Relaxed structures: I41md NbP(001) on R-3c GaBO3(10-14)

6 cells of NbP(001) on 2 of GaBO3(10-14), with [1-10] along [1-210]; the film is strained by +0.1% and −3.0% in the plane and +1.5% along its normal. The learned potential PET-MAD placed the film on the substrate, for up to three pairs of terminations. DFT then relaxed up to 6 Å on each side of the interface, with the rest of the substrate held and the rest of the film rigid, and the same atoms of each slab alone.

The interface (28 B, 28 Ga, 30 Nb, 84 O and 30 P atoms), relaxed in r2SCAN+rVV10:
200
Lattice="4.5717 0 0 0 14.1554 0 0 0 44.8" pbc="T T F"
O 3.081 0.803 6.537
O 1.488 4.344 6.537
O 3.081 7.881 6.537
O 1.488 11.421 6.537
O 0.962 1.718 7.204
B 2.36 1.702 7.23
B 2.212 5.242 7.229
O 3.609 5.258 7.202
O 0.962 8.796 7.204
B 2.36 8.78 7.23
B 2.212 12.319 7.229
O 3.609 12.336 7.202
Ga 0.082 3.519 7.441
Ga 4.489 7.059 7.442
Ga 0.082 10.597 7.441
Ga 4.489 14.136 7.442
O 3.015 2.639 8.073
O 1.558 6.179 8.073
O 3.015 9.717 8.073
O 1.558 13.256 8.073
O 3.868 0.252 9.246
O 0.704 3.792 9.245
O 3.868 7.33 9.246
O 0.704 10.869 9.245
O 1.369 1.162 9.956
B 4.568 1.159 10.007
Ga 2.308 2.919 9.957
B 0.002 4.697 10.005
O 3.201 4.701 9.956
Ga 2.261 6.457 9.956
O 1.369 8.24 9.956
B 4.568 8.236 10.007
Ga 2.308 9.996 9.957
B 0.002 11.775 10.005
O 3.201 11.779 9.956
Ga 2.261 13.534 9.956
O 3.88 2.055 10.783
O 0.689 5.594 10.782
O 3.88 9.132 10.783
O 0.689 12.672 10.782
O 1.597 3.223 11.825
O 2.975 6.762 11.825
O 1.597 10.3 11.825
O 2.975 13.839 11.825
O 0.908 0.574 12.62
B 2.286 0.574 12.62
Ga 0 2.343 12.62
B 2.286 4.113 12.62
O 3.664 4.113 12.62
Ga 0 5.882 12.62
O 0.908 7.651 12.62
B 2.286 7.651 12.62
Ga 0 9.421 12.62
B 2.286 11.19 12.62
O 3.664 11.19 12.62
Ga 0 12.96 12.62
O 2.975 1.464 13.415
O 1.597 5.003 13.415
O 2.975 8.541 13.415
O 1.597 12.08 13.415
O 0.689 2.637 14.463
O 3.883 6.176 14.463
O 0.689 9.715 14.463
O 3.883 13.254 14.463
Ga 2.286 1.757 15.257
B 0 3.527 15.257
O 3.194 3.527 15.257
Ga 2.286 5.296 15.257
B 0 7.066 15.257
O 1.378 7.066 15.257
Ga 2.286 8.835 15.257
B 0 10.604 15.257
O 3.194 10.604 15.257
Ga 2.286 12.374 15.257
B 0 14.143 15.257
O 1.378 14.143 15.257
O 3.883 0.878 16.052
O 0.689 4.417 16.052
O 3.883 7.956 16.052
O 0.689 11.495 16.052
O 1.597 2.051 17.1
O 2.975 5.59 17.1
O 1.597 9.129 17.1
O 2.975 12.668 17.1
Ga 0 1.172 17.895
B 2.286 2.941 17.895
O 3.664 2.941 17.895
Ga 0 4.71 17.895
O 0.908 6.48 17.895
B 2.286 6.48 17.895
Ga 0 8.249 17.895
B 2.286 10.019 17.895
O 3.664 10.019 17.895
Ga 0 11.788 17.895
O 0.908 13.558 17.895
B 2.286 13.558 17.895
O 2.975 0.292 18.689
O 1.597 3.831 18.689
O 2.975 7.37 18.689
O 1.597 10.909 18.689
O 0.725 1.473 19.722
O 3.904 5.031 19.729
O 0.68 8.526 19.759
O 3.879 12.063 19.755
Ga 2.316 0.556 20.546
B 0.03 2.338 20.515
O 3.234 2.357 20.51
Ga 2.326 4.133 20.476
Ga 2.289 7.654 20.538
O 3.177 9.405 20.541
Ga 2.243 11.186 20.499
O 1.368 12.971 20.49
B 4.557 12.984 20.546
B 0.014 5.897 20.561
O 1.389 5.876 20.591
B 4.554 9.407 20.571
O 0.766 3.222 21.315
O 3.872 13.867 21.337
O 3.891 6.772 21.363
O 0.653 10.282 21.39
O 3.102 4.387 22.233
O 2.852 11.445 22.319
O 1.623 0.918 22.362
O 1.596 7.88 22.394
B 2.194 12.404 23.033
O 0.85 12.486 22.965
Ga 0.115 3.431 23.084
B 2.293 1.683 23.248
O 3.649 1.839 23.224
Ga 4.538 7.183 23.233
O 3.607 8.882 23.194
Ga 4.417 10.794 23.209
B 2.256 8.695 23.263
Ga 0.065 0.014 23.432
B 2.557 4.678 23.426
O 1.251 4.927 23.665
O 2.905 13.202 23.883
O 1.545 2.363 24.235
O 3.497 4.377 24.432
O 1.599 9.176 24.367
Nb 0.273 5.742 25.666
Nb 0.591 10.393 25.813
Nb 0.544 1.073 25.91
Nb 2.684 8.031 25.88
Nb 2.841 12.679 25.893
Nb 2.639 3.297 26.044
P 2.834 0.897 26.835
P 2.575 5.75 26.816
P 0.399 8.018 26.83
P 2.889 10.388 26.844
P 0.541 12.8 26.786
P 0.362 3.397 26.893
Nb 3.848 6.869 28.747
Nb 1.619 9.214 28.738
Nb 1.625 13.934 28.744
Nb 3.865 2.147 28.77
Nb 1.575 4.515 28.765
Nb 3.936 11.585 28.75
P 1.585 2.137 29.736
P 3.863 4.518 29.747
P 1.569 6.872 29.741
P 3.904 9.222 29.74
P 1.646 11.584 29.726
P 3.908 13.938 29.735
Nb 2.747 0.967 31.658
Nb 0.461 3.326 31.658
Nb 2.747 5.685 31.658
Nb 0.461 8.044 31.658
Nb 2.747 10.404 31.658
Nb 0.461 12.763 31.658
P 0.462 0.967 32.631
P 2.748 3.326 32.631
P 0.462 5.685 32.631
P 2.748 8.044 32.631
P 0.462 10.404 32.631
P 2.748 12.763 32.631
Nb 1.606 2.146 34.53
Nb 3.892 4.505 34.53
Nb 1.606 6.864 34.53
Nb 3.892 9.224 34.53
Nb 1.606 11.583 34.53
Nb 3.892 13.942 34.53
P 3.891 2.146 35.523
P 1.605 4.505 35.523
P 3.891 6.864 35.523
P 1.605 9.224 35.523
P 3.891 11.583 35.523
P 1.605 13.942 35.523
Nb 0.463 0.964 37.463
Nb 2.749 3.323 37.463
Nb 0.463 5.682 37.463
Nb 2.749 8.041 37.463
Nb 0.463 10.4 37.463
Nb 2.749 12.76 37.463
P 2.748 0.964 38.393
P 0.462 3.323 38.393
P 2.748 5.682 38.393
P 0.462 8.041 38.393
P 2.748 10.4 38.393
P 0.462 12.76 38.393

The strained slab of I41md NbP(001) alone (30 Nb and 30 P atoms), relaxed in r2SCAN+rVV10:
60
Lattice="4.5717 0 0 0 14.1554 0 0 0 25.6" pbc="T T F"
Nb 0.426 1.112 6.571
Nb 2.711 3.47 6.571
Nb 0.426 5.83 6.571
Nb 2.711 8.189 6.571
Nb 0.426 10.549 6.571
Nb 2.711 12.907 6.571
P 2.712 1.111 7.421
P 0.425 3.471 7.421
P 2.712 5.83 7.421
P 0.425 8.19 7.421
P 2.712 10.548 7.421
P 0.425 12.908 7.421
Nb 3.854 2.291 9.338
Nb 1.569 4.651 9.338
Nb 3.854 7.01 9.338
Nb 1.569 9.369 9.338
Nb 3.854 11.728 9.338
Nb 1.569 14.087 9.338
P 1.569 2.291 10.324
P 3.854 4.651 10.324
P 1.569 7.01 10.324
P 3.854 9.369 10.324
P 1.569 11.728 10.324
P 3.854 14.087 10.324
Nb 2.712 1.112 12.231
Nb 0.426 3.471 12.231
Nb 2.712 5.83 12.231
Nb 0.426 8.19 12.231
Nb 2.712 10.549 12.231
Nb 0.426 12.908 12.231
P 0.427 1.112 13.204
P 2.713 3.471 13.204
P 0.427 5.83 13.204
P 2.713 8.189 13.204
P 0.427 10.549 13.204
P 2.713 12.908 13.204
Nb 1.571 2.291 15.103
Nb 3.857 4.65 15.103
Nb 1.571 7.01 15.103
Nb 3.857 9.369 15.103
Nb 1.571 11.728 15.103
Nb 3.857 14.087 15.103
P 3.856 2.291 16.096
P 1.571 4.65 16.096
P 3.856 7.009 16.096
P 1.571 9.369 16.096
P 3.856 11.728 16.096
P 1.571 14.087 16.096
Nb 0.429 1.109 18.036
Nb 2.715 3.468 18.036
Nb 0.429 5.827 18.036
Nb 2.715 8.186 18.036
Nb 0.429 10.546 18.036
Nb 2.715 12.905 18.036
P 2.713 1.109 18.966
P 0.427 3.468 18.966
P 2.713 5.827 18.966
P 0.427 8.186 18.966
P 2.713 10.546 18.966
P 0.427 12.905 18.966
